Relaxed surfaces of Na2Nb3O6 (P63/mcm)

Miller indices refer to the conventional cell with roughly a = 5.1 Å, c = 11.8 Å. A slab's termination, or an adsorbate's site, needn't be the most stable one. Unless it was free, the lattice is the bulk crystal's, which may come from another functional.

A (0001) slab with H added as an adsorbate (1 H, 4 Na, 6 Nb and 12 O atoms), relaxed in RPBE with the first 15 atoms held:
23
Lattice="5.1736 0 0 -2.5868 4.4805 0 0 0 26.8394" pbc="T T F"
Na 2.587 1.493 6.408
O 3.436 0.016 7.908
O 0.883 1.497 7.908
O 3.442 2.968 7.908
Nb -0.826 1.483 9.158
Nb 1.715 3.024 9.158
Nb -0.89 4.454 9.158
O 3.419 0.01 10.42
O 0.885 1.514 10.42
O 3.456 2.957 10.42
Na 2.587 1.493 12.164
Na 0 2.987 12.175
O -0.869 1.524 13.92
O 1.701 2.966 13.92
O -0.833 4.471 13.92
Nb 3.498 0.005 15.194
Nb 0.847 1.505 15.16
Nb 3.419 2.958 15.196
O -0.841 1.491 16.45
O 1.712 2.962 16.45
O -0.852 4.477 16.563
H 1.597 0.284 17.486
Na 0.194 2.637 18.151

A (0001) slab with H added as an adsorbate (1 H, 4 Na, 6 Nb and 12 O atoms), relaxed in RPBE with the first 15 atoms held:
23
Lattice="5.1736 0 0 -2.5868 4.4805 0 0 0 26.8394" pbc="T T F"
Na 2.587 1.493 6.408
O 3.436 0.016 7.908
O 0.883 1.497 7.908
O 3.442 2.968 7.908
Nb -0.826 1.483 9.158
Nb 1.715 3.024 9.158
Nb -0.89 4.454 9.158
O 3.419 0.01 10.42
O 0.885 1.514 10.42
O 3.456 2.957 10.42
Na 2.587 1.493 12.164
Na 0 2.987 12.175
O -0.869 1.524 13.92
O 1.701 2.966 13.92
O -0.833 4.471 13.92
Nb 0.809 1.485 15.207
Nb -1.705 3.037 15.207
Nb 0.896 4.439 15.207
H 2.587 1.493 15.284
O -0.823 1.504 16.489
O 1.696 3.016 16.489
O -0.873 4.441 16.489
Na 0 2.987 18.005

A (0001) slab with OH added as an adsorbate (1 H, 4 Na, 6 Nb and 13 O atoms), relaxed in RPBE with the first 15 atoms held:
24
Lattice="5.1736 0 0 -2.5868 4.4805 0 0 0 26.8394" pbc="T T F"
Na 2.587 1.493 6.408
O 3.436 0.016 7.908
O 0.883 1.497 7.908
O 3.442 2.968 7.908
Nb -0.826 1.483 9.158
Nb 1.715 3.024 9.158
Nb -0.89 4.454 9.158
O 3.419 0.01 10.42
O 0.885 1.514 10.42
O 3.456 2.957 10.42
Na 2.587 1.493 12.164
Na 0 2.987 12.175
O -0.869 1.524 13.92
O 1.701 2.966 13.92
O -0.833 4.471 13.92
Nb 3.487 0.053 15.203
Nb 0.889 1.437 15.197
Nb 3.386 2.994 15.193
O -0.835 1.548 16.376
O 1.673 2.982 16.381
O -0.842 4.432 16.383
Na -0.131 3.023 18.653
O 3.569 0.502 19.446
H 3.592 0.548 20.419

A (0001) slab (4 Na, 6 Nb and 12 O atoms), relaxed in RPBE with the first 15 atoms held:
22
Lattice="5.1736 0 0 -2.5868 4.4805 0 0 0 26.8394" pbc="T T F"
Na 2.587 1.493 6.408
O 3.436 0.016 7.908
O 0.883 1.497 7.908
O 3.442 2.968 7.908
Nb -0.826 1.483 9.158
Nb 1.715 3.024 9.158
Nb -0.89 4.454 9.158
O 3.419 0.01 10.42
O 0.885 1.514 10.42
O 3.456 2.957 10.42
Na 2.587 1.493 12.164
Na 0 2.987 12.175
O -0.869 1.524 13.92
O 1.701 2.966 13.92
O -0.833 4.471 13.92
Nb 3.476 0.025 15.181
Nb 0.87 1.457 15.181
Nb 3.414 2.998 15.181
O -0.855 1.513 16.432
O 1.704 2.983 16.431
O -0.849 4.464 16.432
Na 0.002 2.987 17.93
